Relaxed surfaces of MnNi6Al (P4/mmm)

Miller indices refer to the conventional cell with roughly a = 5.0 Å, c = 3.5 Å. A slab's termination, or an adsorbate's site, needn't be the most stable one. Unless it was free, the lattice is the bulk crystal's, which may come from another functional.

A (201) slab (5 Al, 5 Mn and 30 Ni atoms, net moment 34.4 μB), relaxed in r2SCAN:
40
Lattice="5.004 0 0 0 8.6627 0 0 0 22.4574" pbc="T T F"
Mn 0 2.889 7.054
Al 2.502 7.213 7.119
Ni 1.261 0.706 7.211
Ni 3.743 0.706 7.211
Ni 2.502 2.878 7.215
Ni 1.27 5.063 7.194
Ni 3.734 5.063 7.194
Ni 0 7.23 7.189
Al 2.502 1.436 9.209
Ni 0 1.456 9.169
Ni 1.242 3.601 9.181
Ni 3.762 3.601 9.181
Mn 0 5.774 9.194
Ni 2.502 5.777 9.197
Ni 1.261 7.931 9.188
Ni 3.743 7.931 9.188
Ni 1.254 2.167 11.219
Ni 3.75 2.167 11.219
Ni 0 4.327 11.229
Al 2.502 4.327 11.229
Ni 1.254 6.487 11.239
Ni 3.75 6.487 11.239
Mn 0 8.658 11.229
Ni 2.502 8.658 11.229
Al 2.502 7.218 13.248
Ni 1.261 0.723 13.27
Ni 3.743 0.723 13.27
Mn 0 2.88 13.263
Ni 2.502 2.877 13.26
Ni 1.242 5.053 13.277
Ni 3.762 5.053 13.277
Ni 0 7.198 13.288
Ni 2.502 5.776 15.242
Ni 1.261 7.947 15.246
Ni 3.743 7.947 15.246
Ni 0 1.423 15.268
Al 2.502 1.44 15.338
Ni 1.27 3.591 15.263
Ni 3.734 3.591 15.263
Mn 0 5.764 15.403

A (110) slab (3 Al, 3 Mn and 18 Ni atoms, net moment 20.3 μB), relaxed in r2SCAN with the first 8 atoms held:
24
Lattice="3.5356 0 0 0 7.0767 0 0 0 23.1329" pbc="T T F"
Mn 0 0 10.678
Ni 1.768 1.776 10.678
Al 0 3.538 10.678
Ni 1.768 5.301 10.678
Ni 0 1.769 12.448
Ni 1.768 3.538 12.441
Ni 0 5.308 12.448
Ni 1.768 0 12.454
Mn 0 3.538 7.045
Al 0 0 7.173
Ni 1.768 1.699 7.248
Ni 1.768 5.378 7.248
Ni 1.768 0 8.946
Ni 0 1.785 8.91
Ni 1.768 3.538 8.873
Ni 0 5.292 8.91
Al 0 0 14.188
Ni 1.768 1.767 14.238
Mn 0 3.538 14.231
Ni 1.768 5.31 14.238
Ni 1.768 0 15.908
Ni 0 1.743 15.933
Ni 0 5.333 15.933
Ni 1.768 3.538 15.957

A (311) slab (8 Al, 8 Mn and 48 Ni atoms, net moment 54.6 μB), relaxed in r2SCAN with the first 24 atoms held:
64
Lattice="6.1271 0 0 0.0063 10.0041 0 0 0 25.1211" pbc="T T F"
Ni 6.128 3.749 10.748
Ni 0.003 1.248 10.754
Ni 0.006 6.25 10.754
Ni 0.012 8.751 10.759
Mn 2.047 2.498 11.476
Ni 2.052 5.004 11.473
Al 2.05 7.5 11.476
Ni 2.047 9.996 11.479
Ni 4.092 1.247 12.204
Ni 4.09 3.748 12.198
Ni 4.088 6.249 12.192
Ni 4.093 8.75 12.198
Ni 6.128 2.492 12.923
Mn 0.006 4.998 12.92
Ni 0.012 7.504 12.917
Al 0.01 10 12.92
Ni 2.047 1.246 13.642
Ni 2.052 3.747 13.648
Ni 2.05 6.248 13.642
Ni 2.047 8.749 13.637
Ni 4.092 0 14.362
Al 4.09 2.497 14.365
Ni 4.088 4.993 14.367
Mn 4.093 7.499 14.365
Mn 1.966 4.993 7.137
Al 2.074 9.993 7.231
Ni 2.12 2.442 7.286
Ni 2.182 7.54 7.271
Ni 4.083 1.247 7.925
Ni 4.055 3.762 7.927
Ni 4.059 6.211 7.929
Ni 4.089 8.771 7.924
Al 6.125 2.511 8.53
Mn 0.007 7.497 8.5
Ni 0.001 0.023 8.568
Ni 6.074 4.986 8.597
Ni 2.026 1.242 9.336
Ni 2.022 3.761 9.307
Ni 2.025 6.234 9.313
Ni 2.031 8.751 9.338
Ni 4.103 2.503 10.04
Ni 4.105 7.493 10.04
Al 4.075 4.995 10.065
Mn 4.097 10.001 10.05
Ni 6.127 1.259 15.091
Ni 6.125 3.733 15.098
Ni 6.13 6.255 15.088
Ni 0.006 8.743 15.082
Mn 2.06 -0.001 15.777
Ni 2.058 2.501 15.8
Al 2.056 5.002 15.753
Ni 2.051 7.498 15.791
Ni 4.105 1.247 16.521
Ni 4.099 3.748 16.522
Ni 4.097 6.237 16.558
Ni 4.106 8.763 16.56
Ni 0.022 5.009 17.187
Ni 0.022 9.982 17.194
Mn 6.106 2.49 17.332
Al 6.062 7.497 17.277
Ni 2.058 3.758 17.837
Ni 1.983 6.27 17.815
Ni 1.994 8.709 17.839
Ni 2.07 1.253 17.864

A (301) slab (7 Al, 7 Mn and 42 Ni atoms, net moment 47.7 μB), relaxed in r2SCAN with the first 20 atoms held:
56
Lattice="5.004 0 0 0 11.728 0 0 0 24.4672" pbc="T T F"
Ni 1.256 3.197 10.53
Ni 3.748 3.197 10.53
Mn 0 1.063 10.911
Ni 2.502 1.063 10.911
Ni 1.256 10.656 11.293
Ni 3.748 10.656 11.293
Ni 0 8.525 11.666
Al 2.502 8.525 11.666
Ni 1.256 6.395 12.038
Ni 3.748 6.395 12.038
Mn 0 4.26 12.42
Ni 2.502 4.26 12.42
Ni 1.256 2.126 12.802
Ni 3.748 2.126 12.802
Ni 0 11.723 13.174
Al 2.502 11.723 13.174
Ni 1.256 9.593 13.547
Ni 3.748 9.593 13.547
Mn 0 7.458 13.928
Ni 2.502 7.458 13.928
Ni 0 10.623 7.228
Al 2.502 10.64 7.235
Ni 1.271 8.536 7.581
Ni 3.733 8.536 7.581
Mn 0 6.377 7.8
Ni 2.502 6.406 7.969
Ni 1.263 4.265 8.34
Ni 3.741 4.265 8.34
Al 2.502 2.118 8.614
Ni 0 2.159 8.67
Ni 1.257 0.039 8.991
Ni 3.747 0.039 8.991
Mn 0 9.613 9.422
Ni 2.502 9.602 9.443
Ni 1.242 7.456 9.781
Ni 3.762 7.456 9.781
Ni 0 5.349 10.139
Al 2.502 5.329 10.182
Ni 1.261 5.338 14.304
Ni 3.743 5.338 14.304
Al 2.502 3.195 14.647
Ni 0 3.184 14.689
Ni 1.238 1.057 15.046
Ni 3.766 1.057 15.046
Mn 0 10.609 15.447
Ni 2.502 10.621 15.449
Ni 1.266 8.497 15.791
Ni 3.738 8.497 15.791
Ni 0 6.371 16.15
Al 2.502 6.402 16.224
Ni 1.261 4.265 16.491
Ni 3.743 4.265 16.491
Ni 2.502 2.137 16.86
Mn 0 2.169 17.016
Ni 1.268 0.043 17.2
Ni 3.736 0.043 17.2

A (301) slab (7 Al, 7 Mn and 42 Ni atoms, net moment 47.9 μB), relaxed in r2SCAN with the first 20 atoms held:
56
Lattice="5.004 0 0 0 11.728 0 0 0 24.4583" pbc="T T F"
Ni 1.256 4.261 10.539
Ni 3.748 4.261 10.539
Ni 0 2.13 10.911
Al 2.502 2.13 10.911
Ni 1.256 0 11.284
Ni 3.748 0 11.284
Mn 0 9.593 11.666
Ni 2.502 9.593 11.666
Ni 1.256 7.458 12.047
Ni 3.748 7.458 12.047
Ni 0 5.328 12.42
Al 2.502 5.328 12.42
Ni 1.256 3.197 12.793
Ni 3.748 3.197 12.793
Mn 0 1.063 13.174
Ni 2.502 1.063 13.174
Ni 1.256 10.656 13.556
Ni 3.748 10.656 13.556
Ni 0 8.525 13.928
Al 2.502 8.525 13.928
Mn 0 0.038 7.134
Ni 2.502 11.671 7.313
Ni 1.252 9.595 7.594
Ni 3.752 9.595 7.594
Ni 0 7.487 7.93
Al 2.502 7.46 7.863
Ni 1.272 5.358 8.322
Ni 3.732 5.358 8.322
Mn 0 3.187 8.557
Ni 2.502 3.201 8.694
Ni 1.258 1.086 9.024
Ni 3.746 1.086 9.024
Ni 0 10.676 9.396
Al 2.502 10.648 9.461
Ni 1.26 8.516 9.783
Ni 3.744 8.516 9.783
Mn 0 6.393 10.163
Ni 2.502 6.405 10.166
Ni 1.242 6.404 14.307
Ni 3.762 6.404 14.307
Mn 0 4.26 14.668
Ni 2.502 4.253 14.67
Ni 1.264 2.126 15.049
Ni 3.74 2.126 15.049
Al 2.502 11.686 15.437
Ni 0 11.688 15.469
Ni 1.25 9.575 15.768
Ni 3.754 9.575 15.768
Ni 2.502 7.45 16.128
Mn 0 7.465 16.274
Ni 1.266 5.311 16.513
Ni 3.738 5.311 16.513
Ni 0 3.194 16.897
Al 2.502 3.238 16.973
Ni 1.263 1.137 17.184
Ni 3.741 1.137 17.184

A (111) slab (5 Al, 5 Mn and 30 Ni atoms, net moment 33.9 μB), relaxed in r2SCAN with the first 16 atoms held:
40
Lattice="6.1271 0 0 2.0402 5.7774 0 0 0 25.5396" pbc="T T F"
Ni 0.001 0.001 10.887
Mn 2.047 1.448 10.892
Ni 4.092 2.895 10.896
Al 6.13 4.336 10.892
Ni 4.09 0.726 12.142
Ni 6.128 2.176 12.142
Ni 2.047 3.615 12.142
Ni 4.092 5.053 12.142
Mn 0.006 0.004 13.393
Ni 2.052 1.452 13.397
Al 4.09 2.893 13.393
Ni 6.128 4.335 13.388
Ni 4.088 0.733 14.643
Ni 6.133 2.172 14.643
Ni 2.052 3.61 14.643
Ni 4.09 5.06 14.643
Ni 4.092 0.716 7.249
Ni 6.137 2.174 7.249
Ni 2.038 3.62 7.249
Ni 4.093 5.063 7.249
Al 0.013 0.009 8.383
Ni 2.041 1.444 8.352
Mn 4.083 2.888 8.384
Ni 6.138 4.342 8.369
Ni 4.095 0.72 9.65
Ni 6.131 2.172 9.65
Ni 2.043 3.621 9.65
Ni 4.089 5.058 9.65
Ni 0.01 0.007 15.873
Al 2.043 1.445 15.865
Ni 4.087 2.891 15.9
Mn 6.136 4.341 15.879
Ni 4.087 0.745 17.175
Ni 6.124 2.171 17.173
Ni 2.063 3.606 17.175
Ni 4.086 5.052 17.173
Al 0.001 0.001 18.311
Ni 2.011 1.423 18.265
Ni 6.169 4.364 18.288
Mn 4.097 2.898 18.438

A (101) slab (8 Al, 8 Mn and 48 Ni atoms, net moment 54.8 μB), relaxed in r2SCAN:
64
Lattice="5.004 0 0 0 12.2541 0 0 0 25.8303" pbc="T T F"
Mn 0 0.019 7.148
Ni 2.502 0.132 7.305
Ni 1.25 2.077 7.939
Ni 3.754 2.077 7.939
Ni 1.262 8.174 7.985
Ni 3.742 8.174 7.985
Al 2.502 10.231 8.494
Ni 0 4.104 8.638
Al 2.502 4.115 8.552
Ni 0 10.168 8.577
Ni 1.258 6.115 9.29
Ni 3.746 6.115 9.29
Ni 1.236 12.228 9.322
Ni 3.768 12.228 9.322
Ni 2.502 2.047 10.047
Ni 2.502 8.165 10.044
Mn 0 2.041 10.057
Mn 0 8.157 10.072
Ni 1.263 4.089 10.738
Ni 3.741 4.089 10.738
Ni 1.263 10.214 10.743
Ni 3.741 10.214 10.743
Al 2.502 -0.001 11.466
Ni 0 6.118 11.46
Al 2.502 6.124 11.451
Ni 0 12.243 11.482
Ni 1.259 2.034 12.203
Ni 3.745 2.034 12.203
Ni 1.258 8.161 12.209
Ni 3.746 8.161 12.209
Mn 0 4.081 12.913
Ni 2.502 4.08 12.912
Mn 0 10.207 12.917
Ni 2.502 10.208 12.919
Ni 1.259 0 13.628
Ni 3.745 0 13.628
Ni 1.258 6.127 13.621
Ni 3.746 6.127 13.621
Ni 0 2.045 14.349
Al 2.502 2.035 14.365
Ni 0 8.17 14.37
Al 2.502 8.164 14.38
Ni 1.263 4.074 15.088
Ni 3.741 4.074 15.088
Ni 1.263 10.199 15.092
Ni 3.741 10.199 15.092
Mn 0 6.131 15.758
Ni 2.502 6.123 15.787
Mn 0 12.247 15.773
Ni 2.502 12.241 15.783
Ni 1.236 2.06 16.509
Ni 3.768 2.06 16.509
Ni 1.258 8.173 16.541
Ni 3.746 8.173 16.541
Ni 0 10.184 17.192
Ni 0 4.12 17.253
Al 2.502 4.057 17.336
Al 2.502 10.173 17.279
Ni 1.262 6.114 17.845
Ni 3.742 6.114 17.845
Ni 1.25 12.211 17.891
Ni 3.754 12.211 17.891
Ni 2.502 1.902 18.526
Mn 0 2.015 18.683

A (001) slab (3 Al, 3 Mn and 18 Ni atoms, net moment 20.3 μB), relaxed in r2SCAN with the first 8 atoms held:
24
Lattice="5.004 0 0 0 5.004 0 0 0 23.1191" pbc="T T F"
Ni 1.256 1.256 10.676
Ni 3.748 1.256 10.676
Ni 1.256 3.748 10.676
Ni 3.748 3.748 10.676
Mn 0 0 12.443
Ni 2.502 0 12.443
Ni 0 2.502 12.443
Al 2.502 2.502 12.443
Ni 1.26 1.26 7.196
Ni 3.744 1.26 7.196
Ni 1.26 3.744 7.196
Ni 3.744 3.744 7.196
Mn 0 0 8.91
Ni 2.502 0 8.886
Ni 0 2.502 8.886
Al 2.502 2.502 8.921
Ni 1.252 1.252 14.21
Ni 3.752 1.252 14.21
Ni 1.252 3.752 14.21
Ni 3.752 3.752 14.21
Ni 2.502 0 15.867
Ni 0 2.502 15.867
Mn 0 0 16.045
Al 2.502 2.502 15.981

A (100) slab (3 Al, 3 Mn and 18 Ni atoms, net moment 20.1 μB), relaxed in r2SCAN with the first 8 atoms held:
24
Lattice="3.5356 0 0 0 5.004 0 0 0 28.0459" pbc="T T F"
Ni 0 0 12.144
Al 0 2.502 12.144
Ni 1.768 1.256 13.39
Ni 1.768 3.748 13.39
Mn 0 0 14.646
Ni 0 2.502 14.646
Ni 1.768 1.256 15.902
Ni 1.768 3.748 15.902
Ni 0 0 7.208
Al 0 2.502 7.238
Ni 1.768 1.258 8.346
Ni 1.768 3.746 8.346
Mn 0 0 9.645
Ni 0 2.502 9.666
Ni 1.768 1.259 10.895
Ni 1.768 3.745 10.895
Ni 0 0 17.144
Al 0 2.502 17.146
Ni 1.768 1.251 18.384
Ni 1.768 3.753 18.384
Mn 0 0 19.658
Ni 0 2.502 19.674
Ni 1.768 1.267 20.806
Ni 1.768 3.737 20.806

A (102) slab (7 Al, 7 Mn and 42 Ni atoms, net moment 47.6 μB), relaxed in r2SCAN with the first 20 atoms held:
56
Lattice="5.004 0 0 0 10.6142 0 0 0 25.5329" pbc="T T F"
Mn 0 2.355 10.892
Ni 2.502 2.355 10.892
Ni 1.256 6.478 11.31
Ni 3.748 6.478 11.31
Ni 0 10.611 11.725
Al 2.502 10.611 11.725
Ni 1.256 4.129 12.141
Ni 3.748 4.129 12.141
Mn 0 8.251 12.559
Ni 2.502 8.251 12.559
Ni 1.256 1.76 12.977
Ni 3.748 1.76 12.977
Ni 0 5.892 13.392
Al 2.502 5.892 13.392
Ni 1.256 10.024 13.807
Ni 3.748 10.024 13.807
Mn 0 3.533 14.226
Ni 2.502 3.533 14.226
Ni 1.256 7.656 14.644
Ni 3.748 7.656 14.644
Ni 1.274 7.63 7.271
Ni 3.73 7.63 7.271
Mn 0 1.188 7.553
Ni 2.502 1.268 7.735
Ni 1.254 5.289 8.05
Ni 3.75 5.289 8.05
Al 2.502 9.483 8.303
Ni 0 9.406 8.366
Ni 1.241 2.988 8.795
Ni 3.763 2.988 8.795
Ni 2.502 7.057 9.233
Mn 0 7.064 9.26
Ni 1.24 0.567 9.641
Ni 3.764 0.567 9.641
Ni 0 4.71 10.066
Al 2.502 4.703 10.083
Ni 1.263 8.848 10.463
Ni 3.741 8.848 10.463
Ni 0 1.172 15.054
Al 2.502 1.176 15.069
Ni 1.244 5.326 15.49
Ni 3.76 5.326 15.49
Mn 0 9.443 15.855
Ni 2.502 9.43 15.883
Ni 1.247 2.94 16.288
Ni 3.757 2.94 16.288
Ni 0 7.115 16.737
Al 2.502 7.022 16.811
Ni 1.264 0.571 17.145
Ni 3.74 0.571 17.145
Ni 2.502 4.638 17.462
Mn 0 4.747 17.623
Ni 1.264 8.857 17.862
Ni 3.74 8.857 17.862
Ni 0 2.289 18.228
Al 2.502 2.334 18.305
